Relaxed structures: R-3c Al2O3(01-12) on I41/a SrMoO4(101)

3 cells of Al2O3(01-12) on 2 of SrMoO4(101), with [2-201] along [11-1]; the film is strained by +1.4% and −4.7% in the plane and +1.5% along its normal. The learned potential PET-MAD placed the film on the substrate, for up to three pairs of terminations. DFT then relaxed up to 6 Å on each side of the interface, with the rest of the substrate held and the rest of the film rigid, and the same atoms of each slab alone.

The strained slab of R-3c Al2O3(01-12) alone (60 Al and 90 O atoms), relaxed in r2SCAN+rVV10:
150
Lattice="-2.6959 6.5289 0 -8.0876 -6.5289 0 0 0 30.24" pbc="T T F"
O -4.842 -2.134 6.992
O -9.335 0.042 6.992
O -3.045 2.218 6.992
O -7.434 -1.853 7.052
O -1.144 0.324 7.052
O -5.637 2.5 7.053
Al -6.202 -3.141 7.438
Al -3.135 -2.315 7.425
Al -7.628 -0.139 7.425
Al -4.405 1.212 7.438
Al -1.337 2.038 7.425
Al -2.608 5.564 7.438
O -7.733 -4.119 7.953
O -3.507 -0.348 8.001
O -5.936 0.234 7.953
O -8.001 1.828 8.001
O -1.71 4.005 8.001
O -4.138 4.587 7.953
Al -5.009 -1.186 8.746
Al -9.502 0.99 8.746
Al -3.212 3.167 8.746
Al -8.174 -2.298 8.772
Al -1.884 -0.122 8.772
Al -6.377 2.055 8.772
O -3.705 -2.656 9.189
O -6.303 -2.41 9.194
O -8.198 -0.48 9.189
O -1.908 1.696 9.189
O -4.506 1.943 9.194
O -2.709 6.295 9.194
O -6.486 -4.935 10.489
O -8.382 -3.012 10.485
O -2.091 -0.835 10.485
O -4.689 -0.582 10.489
O -6.584 1.341 10.485
O -2.892 3.77 10.489
Al -6.544 -3.123 10.864
Al -3.4 -2.031 10.872
Al -7.893 0.145 10.872
Al -4.747 1.229 10.865
Al -1.603 2.321 10.872
Al -2.95 5.582 10.864
O -4.918 -2.873 11.604
O -6.971 -1.288 11.602
O -9.411 -0.697 11.604
O -0.68 0.889 11.602
O -3.121 1.479 11.604
O -5.173 3.065 11.602
Al -7.14 -5.393 12.328
Al -8.489 -2.126 12.323
Al -5.343 -1.04 12.328
Al -2.199 0.05 12.323
Al -6.692 2.227 12.323
Al -3.546 3.312 12.328
O -7.2 -3.576 12.669
O -3.505 -1.154 12.678
O -5.403 0.777 12.669
O -7.998 1.022 12.678
O -1.708 3.199 12.678
O -3.606 5.129 12.669
O -5.554 -1.763 14.028
O -8.149 -1.519 14.037
O -10.047 0.414 14.028
O -1.858 0.657 14.037
O -3.757 2.59 14.028
O -6.351 2.833 14.037
Al -6.859 -2.969 14.382
Al -3.714 -1.878 14.377
Al -8.207 0.298 14.377
Al -5.061 1.384 14.382
Al -1.917 2.474 14.377
Al -3.264 5.737 14.382
O -5.933 -4.398 15.115
O -8.376 -3.81 15.116
O -2.085 -1.634 15.116
O -4.136 -0.045 15.115
O -6.579 0.542 15.116
O -2.339 4.307 15.115
Al -7.45 -5.24 15.847
Al -5.653 -0.888 15.847
Al -3.856 3.465 15.847
Al -8.798 -1.978 15.852
Al -2.507 0.198 15.852
Al -7.001 2.374 15.852
O -4.364 -2.338 16.194
O -6.96 -2.092 16.202
O -8.858 -0.162 16.194
O -0.67 0.084 16.202
O -2.567 2.015 16.194
O -5.163 2.26 16.202
O -7.11 -4.634 17.561
O -9.009 -2.701 17.552
O -2.718 -0.525 17.552
O -5.313 -0.281 17.561
O -7.211 1.652 17.552
O -3.516 4.071 17.561
Al -7.169 -2.816 17.902
Al -4.023 -1.73 17.907
Al -0.878 -0.64 17.902
Al -8.516 0.446 17.907
Al -5.371 1.536 17.902
Al -2.226 2.622 17.907
O -5.54 -2.572 18.64
O -7.591 -0.983 18.639
O -10.033 -0.396 18.64
O -1.3 1.193 18.639
O -3.743 1.781 18.64
O -5.793 3.369 18.639
Al -7.762 -5.089 19.376
Al -9.108 -1.826 19.368
Al -5.964 -0.736 19.376
Al -2.818 0.35 19.368
Al -7.311 2.527 19.368
Al -4.167 3.617 19.376
O -7.821 -3.277 19.743
O -1.53 -1.101 19.743
O -4.127 -0.844 19.749
O -6.024 1.076 19.743
O -8.62 1.333 19.749
O -2.33 3.509 19.749
O -8.001 -5.804 21.042
O -4.309 -3.377 21.047
O -6.204 -1.451 21.042
O -8.803 -1.201 21.047
O -2.512 0.975 21.047
O -4.406 2.902 21.042
Al -7.5 -2.674 21.489
Al -4.331 -1.559 21.462
Al -1.21 -0.497 21.489
Al -8.824 0.617 21.462
Al -5.703 1.679 21.489
Al -2.534 2.793 21.462
O -9.003 -3.51 22.241
O -2.712 -1.333 22.241
O -7.205 0.843 22.241
O -6.576 -4.089 22.293
O -4.779 0.264 22.293
O -2.982 4.616 22.293
Al -8.104 -5.071 22.797
Al -4.883 -3.717 22.809
Al -9.376 -1.541 22.809
Al -6.307 -0.719 22.797
Al -3.086 0.636 22.809
Al -4.51 3.634 22.797
O -5.078 -2.003 23.184
O -7.672 -1.72 23.249
O -9.571 0.173 23.184
O -1.382 0.457 23.249
O -3.281 2.349 23.184
O -5.875 2.633 23.249
